Relaxed structures: In0.4375Ga0.5625P/In0.5Ga0.5As0.375P0.625 on AlP0.875Sb0.125(110)

Each layer is strained to the substrate's lattice, and an alloy is one quasirandom cell.

Bulk In0.4375Ga0.5625P, strained in its (110) plane (9 Ga, 7 In and 16 P atoms), relaxed in r2SCAN+rVV10:
32
Lattice="7.8503 0 0 0 11.102 0 0 0 8.039" pbc="T T T"
P 2.054 4.127 0.893
P 5.886 9.58 0.895
In 3.964 0.068 0.967
In 7.81 0.067 0.97
P 5.804 4.019 1.008
Ga 3.965 5.487 0.967
In 7.818 5.523 0.968
P 1.962 9.7 1.013
P 3.929 6.72 3.019
P 4.029 1.38 3.119
P 7.742 1.402 3.111
In 1.974 2.817 3.06
Ga 5.871 2.801 3.068
P 0.002 6.813 3.129
In 1.991 8.312 3.084
In 5.865 8.315 3.072
P 5.886 4.15 5.028
P 1.971 9.911 5.032
Ga 3.957 0.071 5.059
Ga 7.813 0.074 5.062
P 1.96 4.258 5.132
Ga 3.958 5.505 5.052
Ga 7.814 5.509 5.058
P 5.871 9.793 5.138
P 0 1.516 6.939
P 3.926 1.493 6.924
P 7.747 6.929 6.915
Ga 1.979 2.822 6.98
Ga 5.874 2.814 6.988
P 4.032 6.836 7.017
In 1.987 8.313 6.979
Ga 5.866 8.304 6.977

Bulk In0.5Ga0.5As0.375P0.625, strained in its (110) plane (6 As, 8 Ga, 8 In and 10 P atoms), relaxed in r2SCAN+rVV10:
32
Lattice="7.8503 0 0 0 11.102 0 0 0 8.305" pbc="T T T"
P 2.064 4.238 1.041
Ga 3.969 5.568 1.027
As 5.897 9.45 1.032
In 3.976 0.026 1.128
In 7.792 0.068 1.072
In 7.815 5.607 1.119
P 5.79 4.13 1.158
As 1.944 9.592 1.161
P 7.739 1.52 3.125
As 3.928 6.876 3.121
P 4.049 1.4 3.24
In 2.01 2.858 3.151
Ga 5.85 2.87 3.154
P 7.84 6.984 3.238
Ga 1.945 8.256 3.158
Ga 5.894 8.28 3.19
P 5.891 4.241 5.073
Ga 7.821 5.58 5.107
As 2.047 9.711 5.071
Ga 4.012 11.072 5.1
In 7.765 0.037 5.165
P 1.96 4.344 5.177
Ga 3.957 5.57 5.2
P 5.796 9.582 5.179
As 3.936 1.261 7.149
As 7.75 6.871 7.149
In 1.966 2.893 7.223
In 5.886 2.916 7.237
In 2.036 8.289 7.235
Ga 5.81 8.269 7.177
P 7.842 1.399 7.264
P 4.029 6.771 7.259

A superlattice of the two layers (12 As, 34 Ga, 30 In and 52 P atoms), relaxed in r2SCAN:
128
Lattice="7.8503 0 0 0 11.102 0 0 0 32.6881" pbc="T T T"
P 5.883 9.525 0.852
In 3.968 0.007 1.01
In 7.801 0.013 1.003
P 2.071 4.197 1.001
Ga 3.971 5.541 1.039
In 7.82 5.552 1.046
P 1.959 9.652 1.007
P 5.793 4.087 1.144
P 4.028 1.363 3.143
P 7.739 1.385 3.132
In 1.972 2.804 3.104
Ga 5.867 2.788 3.131
P 3.928 6.759 3.085
In 1.985 8.329 3.121
In 5.868 8.332 3.086
P 0.001 6.839 3.199
Ga 3.955 0.075 5.102
Ga 7.812 0.083 5.103
P 5.885 4.142 5.082
Ga 3.958 5.503 5.093
Ga 7.813 5.504 5.107
P 1.967 9.922 5.072
P 1.96 4.251 5.173
P 5.873 9.801 5.165
P 3.925 1.493 6.971
P 7.849 1.52 6.983
Ga 1.978 2.824 7.028
Ga 5.871 2.814 7.042
P 7.746 6.925 6.963
In 1.985 8.312 7.013
Ga 5.867 8.305 7.007
P 4.031 6.836 7.053
In 7.808 0.061 9.046
P 2.052 4.129 8.978
Ga 3.964 5.488 9.041
P 5.885 9.576 8.971
In 3.961 0.061 9.052
P 5.802 4.02 9.095
In 7.816 5.524 9.058
P 1.96 9.694 9.091
In 1.972 2.804 11.135
Ga 5.867 2.789 11.145
P 3.928 6.726 11.087
P 4.028 1.367 11.211
P 7.739 1.393 11.189
P -0.001 6.816 11.217
In 1.989 8.316 11.168
In 5.863 8.321 11.16
Ga 7.812 0.076 13.148
P 5.881 4.14 13.097
Ga 3.955 5.498 13.105
Ga 7.813 5.494 13.135
P 1.968 9.915 13.121
Ga 3.954 0.074 13.167
P 1.962 4.247 13.202
P 5.871 9.797 13.238
P 3.922 1.491 15.043
P 7.849 1.523 15.017
P 7.748 6.912 14.987
Ga 1.976 2.834 15.068
Ga 5.871 2.818 15.063
P 4.024 6.838 15.05
In 1.978 8.305 15.053
Ga 5.869 8.278 15.052
P 2.048 4.162 17.009
Ga 3.963 5.505 17.032
In 7.799 0.124 17.115
P 5.8 4.058 17.101
In 7.812 5.571 17.122
As 5.897 9.513 17.148
In 3.969 0.093 17.155
As 1.946 9.643 17.246
As 3.931 6.843 19.13
P 7.74 1.533 19.19
In 2.01 2.866 19.18
Ga 5.851 2.88 19.167
P 7.841 6.963 19.244
Ga 1.95 8.242 19.197
Ga 5.893 8.27 19.246
P 4.05 1.413 19.296
P 5.892 4.251 21.093
Ga 7.824 5.586 21.135
As 2.052 9.692 21.115
Ga 4.013 11.063 21.137
In 7.769 0.022 21.206
P 1.961 4.35 21.207
Ga 3.957 5.576 21.234
P 5.795 9.569 21.229
As 3.938 1.261 23.18
In 1.966 2.892 23.25
As 7.752 6.871 23.182
Ga 5.811 8.266 23.226
P 7.843 1.396 23.3
In 5.888 2.915 23.257
P 4.03 6.77 23.3
In 2.038 8.289 23.287
In 7.792 0.077 25.42
P 2.067 4.233 25.377
Ga 3.971 5.561 25.372
As 5.9 9.456 25.377
In 3.98 0.033 25.463
P 5.793 4.126 25.493
In 7.817 5.601 25.454
As 1.946 9.602 25.51
P 7.74 1.526 27.478
In 2.01 2.867 27.497
Ga 5.853 2.881 27.503
As 3.93 6.873 27.469
Ga 1.947 8.254 27.497
Ga 5.897 8.276 27.526
P 4.051 1.41 27.57
P 7.842 6.983 27.57
P 5.894 4.258 29.425
As 2.05 9.701 29.414
Ga 4.014 11.064 29.411
In 7.769 0.033 29.511
P 1.959 4.36 29.523
Ga 7.822 5.6 29.456
P 5.798 9.577 29.509
Ga 3.959 5.586 29.567
As 3.94 1.271 31.442
As 7.748 6.89 31.503
Ga 5.807 8.295 31.528
P 7.841 1.4 31.612
In 1.968 2.886 31.551
In 5.886 2.916 31.581
P 4.038 6.772 31.647
In 2.045 8.296 31.591
